Relaxed structures: I4/mmm In(001) on Pnma TiSi(210)

9 cells of In(001) on 2 of TiSi(210), with [010] along [1-20]; the film is strained by +0.6% and −1.8% in the plane and +1.8% along its normal. The learned potential PET-MAD placed the film on the substrate, for up to three pairs of terminations. DFT then relaxed up to 6 Å on each side of the interface, with the rest of the substrate held and the rest of the film rigid, and the same atoms of each slab alone.

The strained slab of I4/mmm In(001) alone (In45), relaxed in r2SCAN+rVV10:
45
Lattice="0 9.7399 0 -9.9762 0 0 0 0 23.04" pbc="T T F"
In -9.536 2.231 6.583
In -6.211 2.231 6.583
In -2.885 2.231 6.583
In -9.536 5.478 6.583
In -6.211 5.478 6.583
In -2.885 5.478 6.583
In -9.536 8.725 6.583
In -6.211 8.725 6.583
In -2.885 8.725 6.583
In -7.873 0.609 9.076
In -4.548 0.609 9.076
In -1.222 0.609 9.076
In -7.873 3.855 9.076
In -4.548 3.855 9.076
In -1.222 3.855 9.076
In -7.873 7.102 9.076
In -4.548 7.102 9.076
In -1.222 7.102 9.076
In -9.534 2.233 11.52
In -6.209 2.233 11.52
In -2.884 2.233 11.52
In -9.534 5.48 11.52
In -6.209 5.48 11.52
In -2.884 5.48 11.52
In -9.534 8.726 11.52
In -6.209 8.726 11.52
In -2.884 8.726 11.52
In -7.872 0.601 13.884
In -4.547 0.601 13.884
In -1.221 0.601 13.884
In -7.872 3.848 13.884
In -4.547 3.848 13.884
In -1.221 3.848 13.884
In -7.872 7.094 13.884
In -4.547 7.094 13.884
In -1.221 7.094 13.884
In -9.534 2.229 16.265
In -6.209 2.229 16.265
In -2.884 2.229 16.265
In -9.534 5.475 16.265
In -6.209 5.475 16.265
In -2.884 5.475 16.265
In -9.534 8.722 16.265
In -6.209 8.722 16.265
In -2.884 8.722 16.265
